Relaxed structures: P-3m1 SnS2(0001) on P212121 BaGeO3(001)

9 cells of SnS2(0001) on 4 of BaGeO3(001), with [1-210] along [210]; the film is strained by +3.7% and −3.5% in the plane and +0.0% along its normal. The learned potential PET-MAD placed the film on the substrate, for up to three pairs of terminations. DFT then relaxed up to 6 Å on each side of the interface, with the rest of the substrate held and the rest of the film rigid, and the same atoms of each slab alone.

The strained slab of P-3m1 SnS2(0001) alone (72 S and 36 Sn atoms), relaxed in r2SCAN+rVV10:
108
Lattice="9.1875 5.7 0 -9.1875 5.7 0 0 0 34.56" pbc="T T F"
S -0.475 2.448 6.931
S 2.589 4.349 6.931
S -3.537 4.35 6.931
S -6.599 6.249 6.932
S -0.475 6.248 6.931
S 5.653 6.25 6.931
S -3.537 8.149 6.93
S 2.588 8.149 6.931
S -0.474 10.049 6.93
Sn 1.574 2.45 8.396
Sn -1.488 4.349 8.395
Sn 4.637 4.349 8.395
Sn -4.55 6.25 8.395
Sn 1.574 6.249 8.395
Sn 7.699 6.248 8.396
Sn -1.488 8.149 8.394
Sn 4.636 8.149 8.396
Sn 1.574 10.05 8.395
S 0.559 0.549 9.858
S -2.504 2.448 9.858
S 3.62 2.448 9.859
S -5.567 4.347 9.86
S 0.558 4.347 9.857
S 6.684 4.347 9.86
S -2.504 6.248 9.859
S 3.622 6.248 9.858
S 0.559 8.148 9.858
S -0.383 2.444 12.852
S -3.445 4.344 12.852
S 2.68 4.344 12.852
S -6.508 6.244 12.852
S -0.383 6.244 12.852
S 5.742 6.244 12.852
S -3.445 8.144 12.852
S 2.68 8.144 12.852
S -0.383 10.044 12.852
Sn 1.663 2.444 14.315
Sn -1.399 4.344 14.315
Sn 4.726 4.344 14.315
Sn -4.462 6.244 14.315
Sn 1.663 6.244 14.315
Sn 7.788 6.244 14.315
Sn -1.399 8.144 14.315
Sn 4.726 8.144 14.315
Sn 1.663 10.044 14.315
S 0.647 0.544 15.779
S -2.415 2.444 15.779
S 3.71 2.444 15.779
S -5.478 4.344 15.779
S 0.647 4.344 15.779
S 6.772 4.344 15.779
S -2.415 6.244 15.779
S 3.71 6.244 15.779
S 0.647 8.144 15.779
S -0.383 2.444 18.781
S -3.445 4.344 18.781
S 2.68 4.344 18.781
S -6.508 6.244 18.781
S -0.383 6.244 18.781
S 5.742 6.244 18.781
S -3.445 8.144 18.781
S 2.68 8.144 18.781
S -0.383 10.044 18.781
Sn 1.663 2.444 20.244
Sn -1.399 4.344 20.244
Sn 4.726 4.344 20.244
Sn -4.462 6.244 20.244
Sn 1.663 6.244 20.244
Sn 7.788 6.244 20.244
Sn -1.399 8.144 20.244
Sn 4.726 8.144 20.244
Sn 1.663 10.044 20.244
S 0.647 0.544 21.708
S -2.415 2.444 21.708
S 3.71 2.444 21.708
S -5.478 4.344 21.708
S 0.647 4.344 21.708
S 6.772 4.344 21.708
S -2.415 6.244 21.708
S 3.71 6.244 21.708
S 0.647 8.144 21.708
S -0.296 2.448 24.702
S -3.359 4.348 24.702
S 2.766 4.348 24.702
S -6.421 6.248 24.702
S -0.296 6.248 24.702
S 5.829 6.248 24.702
S -3.358 8.149 24.702
S 2.767 8.149 24.702
S -0.296 10.049 24.702
Sn 1.751 2.45 26.166
Sn -1.311 4.35 26.166
Sn 4.814 4.35 26.166
Sn -4.374 6.25 26.166
Sn 1.751 6.25 26.166
Sn 7.876 6.25 26.166
Sn -1.311 8.15 26.166
Sn 4.814 8.15 26.166
Sn 1.751 10.05 26.166
S 0.738 0.549 27.63
S -2.325 2.449 27.63
S 3.8 2.449 27.63
S -5.388 4.349 27.63
S 0.738 4.349 27.63
S 6.863 4.349 27.63
S -2.325 6.249 27.63
S 3.8 6.249 27.63
S 0.738 8.149 27.63
